Relaxed structures from a DFT study of Zr(NMe2)4 adsorbed on hydroxylated monoclinic HfO2(-111), with 2.3 terminal OH and 2.3 bridging OH per nm²

They can include metastable forms and reference structures, such as a clean host or a free molecule. Learned potentials proposed many of the starting structures, and made any amorphous part.

A slab (C8H36Hf36N4O78Zr), relaxed in r2SCAN+rVV10 with the first 45 atoms held:
163
Lattice="11.8704 0 0 -4.9449 11.0328 0 0 0 35" pbc="T T F"
H 5.751 0.775 5.004
H 0.148 4.439 5
H 6.411 8.122 5.001
O 6.536 0.742 5.556
O 0.933 4.409 5.553
O 7.196 8.091 5.554
H 7.313 2.317 5.789
H 1.708 5.995 5.787
H -3.897 9.674 5.787
O 7.827 3.063 6.194
O 2.221 6.74 6.193
O -3.384 10.418 6.194
O 10.59 0.437 6.717
O 4.985 4.115 6.717
O -0.62 7.793 6.717
O 4.18 0.523 6.891
O -1.425 4.201 6.891
O 4.84 7.878 6.891
O 1.743 1.992 7.309
Hf 9.5 2.307 7.263
O 8.008 5.67 7.308
Hf 3.895 5.984 7.263
O 2.403 9.348 7.307
Hf -1.71 9.662 7.263
Hf 6.26 0.164 7.485
O 8.253 0.694 7.528
Hf 3.756 2.563 7.468
Hf 0.655 3.841 7.484
O 2.648 4.372 7.528
Hf -1.849 6.241 7.467
Hf 6.92 7.519 7.484
O -2.957 8.05 7.527
Hf 4.416 9.918 7.467
Hf 0.508 0.409 7.787
Hf 6.774 4.087 7.787
Hf 1.168 7.764 7.787
O 5.817 2.115 8.188
O 0.213 5.793 8.187
O 6.478 9.47 8.187
O -0.555 2.245 8.378
O 5.71 5.923 8.378
O 0.104 9.6 8.378
O 8.502 3.201 8.729
O 2.897 6.879 8.728
O -2.708 10.556 8.728
O 3.702 2.768 9.427
O -1.905 6.466 9.441
O 4.37 10.132 9.427
O 6.607 0.142 9.793
O 1.01 3.835 9.783
O 7.296 7.516 9.807
O 0.205 0.291 9.946
O 6.474 3.986 9.938
O 0.861 7.662 9.953
Hf 5.496 1.975 10.286
Hf -0.129 5.673 10.322
Hf 6.161 9.326 10.282
Hf -0.267 2.285 10.527
Hf 6.004 5.972 10.536
O 4.224 0.412 10.606
O -1.395 4.085 10.561
O 4.879 7.769 10.553
Hf 0.377 9.639 10.621
O 9.636 1.667 10.704
O 4.031 5.368 10.687
Hf 2.904 7.182 10.747
O -1.593 9.032 10.706
Hf -2.681 10.853 10.747
Hf 8.513 3.492 10.751
Hf 8.355 0.113 10.966
Hf 2.759 3.813 10.956
Hf -2.808 7.443 11.036
O 1.783 1.796 11.324
O 2.42 9.163 11.349
O 8.034 5.471 11.365
O 7.225 1.947 11.496
O 1.631 5.638 11.508
O -3.971 9.316 11.55
O 4.555 2.997 11.828
O 5.169 10.258 11.843
O -1.073 6.617 11.902
O -0.238 2.653 12.535
O 6.024 6.344 12.562
O 0.331 9.878 12.665
O 8.82 3.487 12.893
O 3.232 7.206 12.899
O 2.439 3.695 13.038
O -2.333 10.901 12.953
O 8.039 0.008 13.065
O -3.153 7.372 13.164
Hf 1.491 1.721 13.442
Hf 7.737 5.362 13.492
Hf 2.11 9.04 13.472
O 0.184 0.177 13.71
Hf -3.602 9.375 13.701
O 5.595 1.419 13.842
Hf 7.598 1.934 13.785
Hf 4.504 3.25 13.775
Hf 2.001 5.616 13.776
Hf 5.133 10.584 13.78
O 6.513 3.785 13.925
O 0.014 5.062 13.869
Hf -1.253 3.454 14.029
Hf -1.114 6.843 14.005
O 0.925 7.442 13.977
O 6.337 8.817 13.998
Hf 5.027 7.169 14.059
Hf -0.616 10.923 14.297
O 9.69 1.559 14.407
O 4.094 5.279 14.389
O 3.253 1.762 14.517
O 9.483 5.249 14.542
O 3.93 9.014 14.542
O -1.616 8.885 14.6
O 0.435 2.647 15.092
O 6.693 6.324 15.084
O 1.229 10.098 15.059
H 0.977 3.388 15.472
H 1.741 10.82 15.495
O 1.839 4.904 15.704
H 7.23 6.878 15.736
O -3.476 10.08 15.701
O 7.395 1.43 15.752
H -4.161 10.669 16.024
H 2.693 4.827 16.14
H 8.233 1.399 16.221
H 0.505 8.49 16.235
N -0.939 6.932 16.335
H 6.334 9.227 16.426
H 2.199 1.099 16.593
H 1.173 6.905 16.559
N -1.01 10.87 16.652
H -0.258 4.991 16.797
H -2.028 5.195 16.837
C 0.323 7.559 16.775
Zr -2.122 8.803 16.809
C 3.122 0.967 17.148
H 3.679 1.908 17.061
C -1.077 5.668 17.069
H 5.658 7.746 17.09
N 7.776 7.828 17.093
C 6.479 8.477 17.2
H 5.698 0.78 17.388
H 0.837 10.055 17.375
C 0.173 10.896 17.543
H 7.074 5.955 17.807
H 0.33 7.752 17.853
C 7.778 6.752 18.089
H 2.889 0.839 18.211
H -1.017 5.826 18.154
H 8.762 6.309 18.197
H 6.327 8.946 18.185
H -3.478 10.055 18.547
H -0.149 10.864 18.59
N -1.821 8.764 18.861
H 7.473 7.123 19.078
C -2.875 9.624 19.362
H -0.277 7.557 19.62
H -2.478 10.479 19.929
C -1.052 8.244 19.96
H -3.577 9.085 20.015
H -0.56 9.046 20.533
H -1.691 7.693 20.667

A slab (C8H36Hf36N4O78Zr), relaxed in r2SCAN+rVV10 with the first 45 atoms held:
163
Lattice="11.8704 0 0 -4.9449 11.0328 0 0 0 35" pbc="T T F"
H 5.751 0.775 5.004
H 0.148 4.439 5
H 6.411 8.122 5.001
O 6.536 0.742 5.556
O 0.933 4.409 5.553
O 7.196 8.091 5.554
H 7.313 2.317 5.789
H 1.708 5.995 5.787
H -3.897 9.674 5.787
O 7.827 3.063 6.194
O 2.221 6.74 6.193
O -3.384 10.418 6.194
O 10.59 0.437 6.717
O 4.985 4.115 6.717
O -0.62 7.793 6.717
O 4.18 0.523 6.891
O -1.425 4.201 6.891
O 4.84 7.878 6.891
O 1.743 1.992 7.309
Hf 9.5 2.307 7.263
O 8.008 5.67 7.308
Hf 3.895 5.984 7.263
O 2.403 9.348 7.307
Hf -1.71 9.662 7.263
Hf 6.26 0.164 7.485
O 8.253 0.694 7.528
Hf 3.756 2.563 7.468
Hf 0.655 3.841 7.484
O 2.648 4.372 7.528
Hf -1.849 6.241 7.467
Hf 6.92 7.519 7.484
O -2.957 8.05 7.527
Hf 4.416 9.918 7.467
Hf 0.508 0.409 7.787
Hf 6.774 4.087 7.787
Hf 1.168 7.764 7.787
O 5.817 2.115 8.188
O 0.213 5.793 8.187
O 6.478 9.47 8.187
O -0.555 2.245 8.378
O 5.71 5.923 8.378
O 0.104 9.6 8.378
O 8.502 3.201 8.729
O 2.897 6.879 8.728
O -2.708 10.556 8.728
O 3.696 2.756 9.429
O -1.91 6.453 9.44
O 4.364 10.117 9.432
O 6.607 0.144 9.788
O 1.005 3.824 9.788
O 7.288 7.509 9.806
O 0.209 0.29 9.941
O 6.473 3.983 9.936
O 0.864 7.662 9.948
Hf 5.493 1.972 10.286
Hf -0.13 5.669 10.318
Hf 6.161 9.328 10.293
Hf -0.268 2.274 10.532
Hf 6 5.965 10.541
O 4.221 0.413 10.625
O -1.384 4.082 10.606
O 4.885 7.773 10.605
Hf 0.385 9.638 10.6
O 9.624 1.676 10.663
Hf 8.511 3.489 10.745
O 4.02 5.365 10.665
Hf 2.902 7.179 10.743
O -1.587 9.032 10.696
Hf -2.688 10.84 10.756
Hf 8.359 0.12 10.97
Hf 2.756 3.806 10.958
Hf -2.814 7.451 11.03
O 1.776 1.781 11.348
O 2.429 9.159 11.35
O 8.035 5.469 11.364
O 7.225 1.948 11.495
O 1.63 5.637 11.499
O -3.968 9.304 11.544
O 4.562 3.016 11.822
O 5.216 10.357 11.839
O -1.064 6.639 11.885
O -0.279 2.529 12.562
O 5.982 6.234 12.575
O 0.355 9.896 12.633
O 8.802 3.481 12.891
O 3.21 7.195 12.902
O 2.419 3.682 13.034
O -2.391 10.88 12.984
O 8.039 0.005 13.065
O -3.16 7.334 13.151
Hf 1.47 1.692 13.478
Hf 7.734 5.342 13.483
Hf 2.097 9.044 13.476
O 5.6 1.423 13.803
Hf 7.596 1.927 13.794
Hf 4.505 3.256 13.769
O 0.004 5.041 13.796
Hf 1.99 5.601 13.769
O 6.256 8.751 13.772
Hf -3.647 9.29 13.781
Hf 5.141 10.573 13.793
O 0.236 0.097 14.003
Hf -1.266 3.436 14.03
O 6.518 3.782 13.996
Hf -1.1 6.822 13.967
Hf 4.984 7.153 14.037
O 0.924 7.433 13.991
Hf -0.62 10.928 14.209
O 9.673 1.561 14.422
O 4.07 5.254 14.395
O 3.258 1.777 14.504
O 9.49 5.237 14.535
O -1.523 8.923 14.484
O 3.918 9.033 14.519
O 0.425 2.688 15.093
O 6.696 6.376 15.099
O 1.184 10.089 15.079
H 0.956 3.442 15.467
H 7.226 7.106 15.48
H 1.707 10.833 15.476
O 7.369 1.362 15.748
O 1.784 4.933 15.709
O -3.799 8.772 15.785
H 1.645 0.368 16.208
H 8.204 1.317 16.223
H 2.632 4.853 16.156
N -0.949 6.915 16.31
H 0.501 8.478 16.399
H 3.701 7.526 16.457
N -1.243 10.847 16.488
H 1.157 6.871 16.61
Zr -2.052 8.788 16.63
H 6.042 8.568 16.678
H 2.666 1.647 16.845
C 0.293 7.496 16.85
H 3.906 9.981 16.84
C 2.488 0.568 16.876
H -0.642 4.907 16.92
H -2.34 5.438 16.894
C -1.321 5.75 17.119
H 5.017 6.476 17.091
H 5.127 1.232 17.194
C 4.452 7.393 17.267
C 4.763 0.223 17.424
N 5.353 8.512 17.422
H 0.672 10.582 17.371
C 4.679 9.784 17.602
H 5.415 10.591 17.579
H 2.181 0.298 17.897
H 0.236 7.592 17.942
H -1.252 5.986 18.188
H 3.867 7.257 18.183
H 7.673 8.126 18.368
H 4.382 0.224 18.451
H 4.191 9.808 18.581
N -2.165 8.652 18.698
C -3.473 8.232 19.182
H -0.263 9.132 19.453
H 8.454 7.267 19.708
C -1.246 8.809 19.799
H -3.898 8.965 19.884
H -1.115 7.867 20.356
H -1.607 9.556 20.522

A slab (C8H36Hf36N4O78Zr), relaxed in r2SCAN+rVV10 with the first 45 atoms held:
163
Lattice="11.8704 0 0 -4.9449 11.0328 0 0 0 35" pbc="T T F"
H 5.751 0.775 5.004
H 0.148 4.439 5
H 6.411 8.122 5.001
O 6.536 0.742 5.556
O 0.933 4.409 5.553
O 7.196 8.091 5.554
H 7.313 2.317 5.789
H 1.708 5.995 5.787
H -3.897 9.674 5.787
O 7.827 3.063 6.194
O 2.221 6.74 6.193
O -3.384 10.418 6.194
O 10.59 0.437 6.717
O 4.985 4.115 6.717
O -0.62 7.793 6.717
O 4.18 0.523 6.891
O -1.425 4.201 6.891
O 4.84 7.878 6.891
O 1.743 1.992 7.309
Hf 9.5 2.307 7.263
O 8.008 5.67 7.308
Hf 3.895 5.984 7.263
O 2.403 9.348 7.307
Hf -1.71 9.662 7.263
Hf 6.26 0.164 7.485
O 8.253 0.694 7.528
Hf 3.756 2.563 7.468
Hf 0.655 3.841 7.484
O 2.648 4.372 7.528
Hf -1.849 6.241 7.467
Hf 6.92 7.519 7.484
O -2.957 8.05 7.527
Hf 4.416 9.918 7.467
Hf 0.508 0.409 7.787
Hf 6.774 4.087 7.787
Hf 1.168 7.764 7.787
O 5.817 2.115 8.188
O 0.213 5.793 8.187
O 6.478 9.47 8.187
O -0.555 2.245 8.378
O 5.71 5.923 8.378
O 0.104 9.6 8.378
O 8.502 3.201 8.729
O 2.897 6.879 8.728
O -2.708 10.556 8.728
O 3.697 2.756 9.429
O -1.91 6.453 9.439
O 4.365 10.122 9.435
O 6.609 0.145 9.792
O 1.006 3.823 9.786
O 7.286 7.512 9.804
O 0.208 0.29 9.942
O 6.473 3.98 9.936
O 0.864 7.663 9.948
Hf 5.494 1.972 10.287
Hf -0.13 5.668 10.317
Hf 6.157 9.331 10.298
Hf -0.268 2.275 10.532
Hf 6.001 5.964 10.535
O 4.221 0.414 10.623
O -1.385 4.082 10.603
O 4.884 7.773 10.604
Hf 0.386 9.639 10.601
O 9.625 1.676 10.67
Hf 8.511 3.49 10.745
O 4.021 5.364 10.664
Hf 2.901 7.179 10.743
O -1.587 9.033 10.697
Hf -2.687 10.842 10.755
Hf 8.363 0.116 10.982
Hf 2.756 3.805 10.958
Hf -2.815 7.45 11.025
O 1.777 1.782 11.347
O 8.035 5.471 11.358
O 2.429 9.159 11.352
O 7.227 1.944 11.503
O 1.629 5.634 11.497
O -3.968 9.306 11.542
O 4.561 3.015 11.825
O -1.064 6.639 11.881
O 5.211 10.351 11.856
O -0.273 2.539 12.559
O 5.985 6.232 12.566
O 0.357 9.899 12.634
O 8.794 3.497 12.887
O 3.206 7.192 12.892
O 2.422 3.683 13.037
O -2.39 10.885 12.981
O -3.166 7.332 13.143
O 3.094 11.027 13.084
Hf 1.469 1.694 13.478
Hf 7.731 5.348 13.483
Hf 2.099 9.04 13.48
O 5.596 1.425 13.802
Hf 7.594 1.934 13.789
Hf 4.502 3.256 13.773
O 0.003 5.044 13.791
Hf 1.987 5.603 13.77
O 6.254 8.755 13.77
Hf -3.646 9.29 13.765
Hf 5.135 10.568 13.823
O 0.235 0.099 13.999
Hf -1.271 3.443 14.022
O 6.513 3.787 13.995
Hf -1.1 6.824 13.96
Hf 4.986 7.151 14.019
O 0.923 7.434 13.989
Hf -0.62 10.925 14.208
O 9.666 1.58 14.393
O 4.064 5.264 14.402
O 3.255 1.774 14.514
O 9.487 5.244 14.536
O -1.523 8.923 14.467
O 3.912 8.995 14.547
O 0.415 2.686 15.095
O 6.672 6.385 15.106
O 1.183 10.092 15.081
H 0.946 3.441 15.469
H 7.195 7.128 15.473
H 1.706 10.835 15.478
O 7.359 1.386 15.746
O 1.774 4.936 15.708
O -3.786 8.739 15.759
H 1.651 0.342 16.205
H 8.184 1.351 16.237
H 2.619 4.855 16.16
N -0.932 6.911 16.3
H 4.572 10.646 16.299
H 0.504 8.487 16.363
H 11.14 0.37 16.524
N -1.244 10.825 16.507
Zr -2.05 8.771 16.624
H 1.165 6.896 16.659
C 0.29 7.524 16.848
C 2.481 0.542 16.887
H 2.657 1.621 16.86
H -0.593 4.904 16.889
H -2.297 5.415 16.897
H 6.529 9.173 16.975
C 5.397 10.847 17.02
C -1.278 5.736 17.105
H 5.136 1.219 17.179
H 4.107 8.523 17.288
C 4.767 0.217 17.431
H 0.672 10.571 17.391
N 5.905 9.642 17.626
H 9.904 0.476 17.777
H 2.154 0.268 17.901
H 0.203 7.665 17.937
H 7.779 7.46 18.116
C 4.847 8.755 18.074
H -1.193 5.965 18.175
H 5.276 7.82 18.437
H 4.389 0.248 18.46
N -2.329 8.491 18.658
H 4.305 9.218 18.904
C 8.341 7.749 19.011
H 8.589 6.824 19.552
H 7.662 8.344 19.637
H -0.615 9.296 19.564
C -1.542 8.784 19.831
H -1.272 7.867 20.379
H -2.088 9.428 20.537

The free adsorbate (C8H24N4Zr), relaxed in r2SCAN+rVV10:
37
C8H24N4Zr
Zr -0.035 -0.033 0.014
C -0.281 0.786 2.833
N 0.409 -0.188 2.013
C 1.336 -0.992 2.772
H -0.892 0.309 3.614
H 0.416 1.476 3.333
H -0.958 1.399 2.223
H 2.104 -0.375 3.264
H 1.842 -1.703 2.117
H 0.826 -1.561 3.564
C -2.33 -0.633 -1.72
N -1.998 -0.541 -0.314
C -3.109 -0.871 0.544
H -3.124 0.072 -2.007
H -1.453 -0.403 -2.343
H -2.664 -1.643 -2.002
H -2.815 -0.796 1.592
H -3.469 -1.897 0.37
H -3.964 -0.198 0.382
C 1.521 2.581 -0.109
N 0.336 1.907 -0.595
C -0.472 2.767 -1.426
H 2.098 1.924 0.551
H 1.273 3.486 0.466
H 2.184 2.89 -0.932
H -1.366 2.243 -1.771
H -0.803 3.667 -0.885
H 0.079 3.112 -2.315
C 2.501 -0.975 -1.562
N 1.218 -1.321 -0.993
C 0.835 -2.68 -1.313
H 3.303 -1.624 -1.179
H 2.503 -1.072 -2.659
H 2.765 0.058 -1.322
H -0.146 -2.914 -0.89
H 0.779 -2.846 -2.4
H 1.553 -3.41 -0.912
